Relaxed crystal structures

Ca2SnSiTe6 (I-42m), relaxed in r2SCAN:
{"group": "I-42m", "cell": {"a": 6.159, "c": 18.291}, "sites": [["Ca", "4d", 0, 0.5, 0.25], ["Sn", "2a", 0, 0, 0], ["Si", "2b", 0, 0, 0.5], ["Te", "4e", 0, 0, 0.2388], ["Te", "8i", 0.2285, 0.2285, 0.4097]]}

Ca2SnSiTe6 (Pnma), relaxed in r2SCAN:
{"group": "Pbnm", "cell": {"a": 6.975, "b": 16.113, "c": 13.034}, "sites": [["Ca", "8d", 0.9446, 0.6222, 0.4335], ["Sn", "4c", 0.8495, 0.8668, 0.25], ["Si", "4c", 0.3111, 0.7114, 0.25], ["Te", "4c", 0.6767, 0.7051, 0.25], ["Te", "4c", 0.2107, 0.5639, 0.25], ["Te", "8d", 0.1649, 0.7942, 0.1042], ["Te", "8d", 0.7686, 0.9515, 0.0698]]}

Ca2SnSiTe6 (Pnma), relaxed in r2SCAN:
{"group": "Pbnm", "cell": {"a": 6.829, "b": 16.724, "c": 13.391}, "sites": [["Ca", "8d", 0.9392, 0.655, 0.4218], ["Sn", "4c", 0.8183, 0.9085, 0.25], ["Si", "4c", 0.2942, 0.7437, 0.25], ["Te", "4c", 0.6653, 0.7452, 0.25], ["Te", "4c", 0.215, 0.5994, 0.25], ["Te", "8d", 0.1521, 0.8195, 0.1038], ["Te", "8d", 0.6804, 0.9755, 0.0476]]}

Ca2SnSiTe6 (C2/m), relaxed in r2SCAN:
{"group": "C2/m", "cell": {"a": 7.501, "b": 12.916, "c": 55.698, "beta": 92.78}, "sites": [["Te", "2a", 0, 0, 0], ["Te", "4g", 0, 0.3333, 0], ["Ca", "4i", 0.3455, 0, 0.0344], ["Ca", "8j", 0.345, 0.3335, 0.0344], ["Te", "4i", 0.6903, 0, 0.0687], ["Te", "8j", 0.6902, 0.3332, 0.0684], ["Ca", "4i", 0.0377, 0, 0.1033], ["Ca", "8j", 0.0344, 0.3329, 0.1034], ["Te", "4i", 0.3858, 0, 0.1374], ["Te", "8j", 0.3777, 0.3367, 0.1371], ["Ca", "8j", 0.7234, 0.3315, 0.1677], ["Te", "4i", 0.0855, 0, 0.2064], ["Te", "8j", 0.0596, 0.3356, 0.2088], ["Si", "4i", 0.4072, 0, 0.2211], ["Sn", "8j", 0.4156, 0.3307, 0.2464], ["Si", "4i", 0.4232, 0, 0.2632], ["Te", "4i", 0.7444, 0, 0.2789], ["Te", "8j", 0.7681, 0.3393, 0.2783], ["Te", "4i", 0.1212, 0, 0.3405], ["Te", "8j", 0.1072, 0.3377, 0.3405], ["Si", "4i", 0.4494, 0, 0.3537], ["Sn", "8j", 0.4573, 0.3331, 0.3747], ["Si", "4i", 0.4649, 0, 0.3954], ["Te", "4i", 0.7925, 0, 0.4088], ["Te", "8j", 0.8074, 0.3381, 0.4088], ["Te", "4i", 0.1559, 0, 0.4682], ["Te", "8j", 0.1558, 0.3334, 0.4682], ["Te", "2d", 0.5, 0, 0.5], ["Te", "4h", 0.5, 0.3334, 0.5]]}

Ca2SnSiTe6 (P-1), relaxed in r2SCAN:
{"group": "P-1", "cell": {"a": 6.346, "b": 6.31, "c": 68.386, "alpha": 92.12, "beta": 92.44, "gamma": 89.56}, "sites": [["Te", "2i", 0.1737, -0.0713, 0.02], ["Te", "2i", 0.6052, 0.9044, 0.0321], ["Te", "2i", 0.1416, 0.3674, 0.0308], ["Te", "2i", 0.6217, 0.3812, 0.0241], ["Sn", "2i", 0.0943, 0.3477, 0.0765], ["Sn", "2i", 0.5785, -0.1366, 0.0774], ["Te", "2i", 0.0583, -0.165, 0.0785], ["Te", "2i", 0.5627, 0.3368, 0.0804], ["Sn", "2i", 0.0827, -0.1453, 0.1239], ["Sn", "2i", 0.5837, 0.3549, 0.1247], ["Te", "2i", 0.0693, 0.3461, 0.1258], ["Te", "2i", 0.5692, -0.1531, 0.1262], ["Ca", "2i", 0.0971, 0.3693, 0.1737], ["Ca", "2i", 0.5971, -0.1303, 0.1739], ["Te", "2i", 0.0966, -0.1311, 0.1724], ["Te", "2i", 0.5969, 0.3694, 0.173], ["Ca", "2i", 0.1191, -0.1124, 0.2198], ["Ca", "2i", 0.6193, 0.3887, 0.2201], ["Te", "2i", 0.1193, 0.3878, 0.2203], ["Te", "2i", 0.6193, -0.1111, 0.2204], ["Ca", "2i", 0.141, 0.4051, 0.2678], ["Ca", "2i", 0.6411, -0.091, 0.2679], ["Te", "2i", 0.1404, -0.0953, 0.2664], ["Te", "2i", 0.6405, 0.4083, 0.2665], ["Ca", "2i", 0.1613, -0.0823, 0.3123], ["Ca", "2i", 0.6615, 0.4317, 0.3124], ["Te", "2i", 0.1627, 0.4195, 0.315], ["Te", "2i", 0.6626, -0.068, 0.3151], ["Te", "2i", 0.1825, 0.9312, 0.3612], ["Te", "2i", 0.6858, 0.4567, 0.3613], ["Si", "2i", -0.0573, 0.7016, 0.3799], ["Si", "2i", 0.4427, 0.7015, 0.3799], ["Te", "2i", 0.2033, 0.4895, 0.4], ["Te", "2i", 0.7003, 0.9298, 0.3999], ["Te", "2i", 0.2234, 0.0032, 0.4401], ["Te", "2i", 0.7202, 0.4485, 0.4401], ["Si", "2i", -0.0191, 0.2339, 0.4601], ["Si", "2i", 0.4809, 0.2339, 0.4601], ["Te", "2i", 0.2384, 0.4655, 0.48], ["Te", "2i", 0.7416, 0.0184, 0.48]]}

Ca2SnSiTe6 (P-1), relaxed in r2SCAN:
{"group": "P-1", "cell": {"a": 6.343, "b": 6.298, "c": 69.493, "alpha": 88.95, "beta": 90.16, "gamma": 89.5}, "sites": [["Ca", "2i", 0.2507, 0.4954, 0.0231], ["Ca", "2i", 0.7507, -0.0046, 0.023], ["Te", "2i", 0.2507, -0.0046, 0.023], ["Te", "2i", 0.7507, 0.4954, 0.023], ["Ca", "2i", 0.2521, -0.0139, 0.0691], ["Ca", "2i", 0.7521, 0.4861, 0.069], ["Te", "2i", 0.2521, 0.4861, 0.0691], ["Te", "2i", 0.7521, -0.0139, 0.0691], ["Ca", "2i", 0.2536, 0.4768, 0.1153], ["Ca", "2i", 0.7536, -0.0232, 0.1151], ["Te", "2i", 0.2536, -0.0232, 0.1151], ["Te", "2i", 0.7536, 0.4768, 0.1151], ["Ca", "2i", 0.2541, -0.0329, 0.161], ["Ca", "2i", 0.754, 0.4667, 0.161], ["Te", "2i", 0.2541, 0.4668, 0.1617], ["Te", "2i", 0.7542, -0.0332, 0.1614], ["Sn", "2i", 0.268, 0.4675, 0.2099], ["Sn", "2i", 0.7655, -0.0343, 0.2092], ["Te", "2i", 0.2494, 0.9528, 0.2079], ["Te", "2i", 0.7488, 0.4506, 0.2079], ["Sn", "2i", 0.3149, -0.0104, 0.2587], ["Sn", "2i", 0.8034, 0.4983, 0.2585], ["Te", "2i", 0.2754, 0.4667, 0.2537], ["Te", "2i", 0.7768, -0.0315, 0.2528], ["Te", "2i", 0.3823, 0.5502, 0.3096], ["Te", "2i", 0.8375, 0.5532, 0.3023], ["Te", "2i", 0.3804, 0.019, 0.3023], ["Te", "2i", 0.8341, 0.018, 0.3096], ["Te", "2i", 0.234, 0.9925, 0.361], ["Te", "2i", 0.7386, 0.5607, 0.3612], ["Si", "2i", -0.0129, 0.7731, 0.3813], ["Si", "2i", 0.4873, 0.7741, 0.3812], ["Te", "2i", 0.2405, 0.5469, 0.4009], ["Te", "2i", 0.7359, 0.9939, 0.4008], ["Te", "2i", 0.2463, 0.0392, 0.4407], ["Te", "2i", 0.7427, 0.4851, 0.4407], ["Si", "2i", -0.0049, 0.2581, 0.4604], ["Si", "2i", 0.4951, 0.2583, 0.4603], ["Te", "2i", 0.2438, 0.477, 0.48], ["Te", "2i", 0.7474, 0.0314, 0.48]]}

Ca2SnSiTe6 (C2/m), relaxed in r2SCAN:
{"group": "C2/m", "cell": {"a": 7.711, "b": 13.08, "c": 53.967, "beta": 93.32}, "sites": [["Te", "2a", 0, 0, 0], ["Te", "4g", 0, 0.3332, 0], ["Ca", "4i", 0.346, 0, 0.0348], ["Ca", "8j", 0.3458, 0.3334, 0.0348], ["Te", "4i", 0.6916, 0, 0.0696], ["Te", "8j", 0.6918, 0.3333, 0.0696], ["Ca", "4i", 0.0379, 0, 0.1044], ["Ca", "8j", 0.0373, 0.3332, 0.1044], ["Te", "4i", 0.3901, 0, 0.1395], ["Te", "8j", 0.38, 0.3369, 0.1394], ["Sn", "4i", 0.731, 0, 0.1794], ["Ca", "8j", 0.7285, 0.333, 0.1728], ["Te", "4i", 0.0793, 0, 0.2089], ["Te", "8j", 0.071, 0.3308, 0.2089], ["Sn", "4i", 0.4221, 0, 0.2476], ["Sn", "8j", 0.4259, 0.3328, 0.2474], ["Te", "4i", 0.7648, 0, 0.2766], ["Te", "8j", 0.7688, 0.3335, 0.2768], ["Te", "4i", 0.1621, 0, 0.3385], ["Te", "8j", 0.1247, 0.313, 0.3413], ["Si", "8j", 0.6034, 0.3496, 0.3663], ["Si", "8j", 0.3225, 0.3495, 0.3794], ["Te", "4i", 0.7631, 0, 0.4071], ["Te", "8j", 0.8011, 0.3132, 0.4043], ["Te", "4i", 0.1562, 0, 0.4679], ["Te", "8j", 0.1557, 0.333, 0.468], ["Te", "2d", 0.5, 0, 0.5], ["Te", "4h", 0.5, 0.3338, 0.5]]}

Ca2SnSiTe6 (P-1), relaxed in r2SCAN:
{"group": "P-1", "cell": {"a": 6.355, "b": 7.824, "c": 63.177, "alpha": 87.26, "beta": 91.06, "gamma": 113.85}, "sites": [["Ca", "2i", 0.1498, 0.7958, 0.0113], ["Te", "2i", 0.6499, 0.7958, 0.0113], ["Ca", "2i", 0.4494, 0.387, 0.0339], ["Te", "2i", 0.9493, 0.3869, 0.0339], ["Ca", "2i", 0.749, -0.0216, 0.0565], ["Te", "2i", 0.2491, -0.0215, 0.0566], ["Ca", "2i", 0.0485, 0.5695, 0.079], ["Te", "2i", 0.5486, 0.5696, 0.079], ["Ca", "2i", 0.3485, 0.1616, 0.1018], ["Te", "2i", 0.8484, 0.1615, 0.1017], ["Ca", "2i", 0.6476, 0.7516, 0.1243], ["Te", "2i", 0.1475, 0.7514, 0.1243], ["Ca", "2i", 0.9468, 0.3432, 0.1468], ["Te", "2i", 0.4491, 0.3473, 0.1472], ["Ca", "2i", 0.2496, -0.059, 0.1687], ["Te", "2i", 0.7475, -0.064, 0.1692], ["Sn", "2i", 0.5547, 0.537, 0.1941], ["Te", "2i", 0.0459, 0.5352, 0.1934], ["Sn", "2i", 0.857, 0.1179, 0.2168], ["Te", "2i", 0.343, 0.1229, 0.2146], ["Sn", "2i", 0.1363, 0.671, 0.2379], ["Te", "2i", 0.6377, 0.7023, 0.239], ["Sn", "2i", 0.4758, 0.3064, 0.2559], ["Te", "2i", 0.9386, 0.293, 0.2591], ["Si", "2i", 0.4742, 0.1829, 0.3319], ["Si", "2i", 0.157, 0.5538, 0.3329], ["Te", "2i", 0.8339, 0.3149, 0.3547], ["Te", "2i", 0.3813, 0.4234, 0.3105], ["Te", "2i", 0.3972, 0.7537, 0.3624], ["Te", "2i", 0.1781, -0.0062, 0.3597], ["Te", "2i", 0.0404, 0.7406, 0.3048], ["Te", "2i", 0.498, 0.9811, 0.302], ["Si", "2i", 0.3729, 0.8607, 0.444], ["Si", "2i", 0.6892, 0.4929, 0.4437], ["Te", "2i", 0.0317, 0.6873, 0.4209], ["Te", "2i", 0.5232, 0.6621, 0.4669], ["Te", "2i", 0.434, 0.3061, 0.4141], ["Te", "2i", 0.6544, 0.0693, 0.416], ["Te", "2i", 0.7565, 0.2858, 0.4731], ["Te", "2i", 0.2998, 0.0523, 0.4721]]}

Ca2SnSiTe6 (P-1), relaxed in r2SCAN:
{"group": "P-1", "cell": {"a": 6.388, "b": 6.378, "c": 68.702, "alpha": 89.25, "beta": 88.08, "gamma": 89.89}, "sites": [["Ca", "2i", 0.2416, 0.4968, 0.0232], ["Ca", "2i", 0.7416, -0.0032, 0.0232], ["Te", "2i", 0.2416, -0.0032, 0.0232], ["Te", "2i", 0.7416, 0.4968, 0.0232], ["Ca", "2i", 0.2248, -0.0097, 0.0696], ["Ca", "2i", 0.7248, 0.4903, 0.0697], ["Te", "2i", 0.2248, 0.4903, 0.0697], ["Te", "2i", 0.7248, -0.0097, 0.0697], ["Ca", "2i", 0.2081, 0.4838, 0.1163], ["Ca", "2i", 0.708, -0.0162, 0.1162], ["Te", "2i", 0.208, -0.0162, 0.1161], ["Te", "2i", 0.7081, 0.4838, 0.1161], ["Ca", "2i", 0.1903, -0.0234, 0.1622], ["Ca", "2i", 0.6904, 0.4765, 0.1623], ["Te", "2i", 0.1903, 0.4766, 0.163], ["Te", "2i", 0.6901, -0.0234, 0.163], ["Sn", "2i", 0.1773, 0.4738, 0.2116], ["Sn", "2i", 0.6766, -0.0273, 0.2113], ["Te", "2i", 0.1643, 0.9646, 0.2097], ["Te", "2i", 0.664, 0.4641, 0.2103], ["Sn", "2i", 0.1754, -0.0268, 0.2541], ["Sn", "2i", 0.6737, 0.479, 0.2541], ["Te", "2i", 0.147, 0.458, 0.2559], ["Te", "2i", 0.6494, -0.0423, 0.2557], ["Te", "2i", 0.3438, 0.7526, 0.2982], ["Te", "2i", 0.0538, 0.53, 0.3215], ["Te", "2i", 0.5602, 1.0203, 0.3216], ["Si", "2i", 0.8072, 0.7777, 0.3388], ["Te", "2i", 1.0379, 0.0169, 0.3578], ["Te", "2i", 0.5676, 0.5193, 0.357], ["Si", "2i", 0.796, 0.2684, 0.3757], ["Te", "2i", 0.0381, 0.501, 0.3941], ["Te", "2i", 0.5391, 0.0311, 0.394], ["Si", "2i", 0.2815, 0.2628, 0.4124], ["Te", "2i", 0.5097, 0.5112, 0.4307], ["Te", "2i", 0.0406, 0.0089, 0.4307], ["Si", "2i", 0.2684, 0.7574, 0.4496], ["Te", "2i", 0.0064, 0.5122, 0.4662], ["Te", "2i", 0.5184, 0.9978, 0.4662], ["Te", "2i", 0.7534, 0.7514, 0.4907]]}

Ca2SnSiTe6 (C2/m), relaxed in r2SCAN:
{"group": "C2/m", "cell": {"a": 8.391, "b": 13.608, "c": 12.72, "beta": 90.58}, "sites": [["Sn", "4g", 0, 0.3084, 0], ["Si", "4i", 0.9893, 0, 0.0906], ["Te", "4i", 0.2585, 0, 0.1746], ["Te", "8j", 0.3465, 0.3404, 0.1409], ["Ca", "8j", 0.6189, 0.3581, 0.3534], ["Te", "4i", 0.8529, 0, 0.4427], ["Te", "8j", 0.9831, 0.3443, 0.3921]]}

Ca2SnSiTe6 (Pbam), relaxed in r2SCAN:
{"group": "Pbam", "cell": {"a": 7.265, "b": 22.959, "c": 8.403}, "sites": [["Ca", "8i", 0.0185, 0.1828, 0.2514], ["Sn", "4g", 0.048, 0.3851, 0], ["Si", "4h", 0.0641, 0.382, 0.5], ["Te", "4g", 0.1809, 0.094, 0], ["Te", "4g", 0.2078, 0.275, 0], ["Te", "4h", 0.1971, 0.2803, 0.5], ["Te", "4h", 0.2282, 0.1031, 0.5], ["Te", "8i", 0.2275, 0.4351, 0.2683]]}
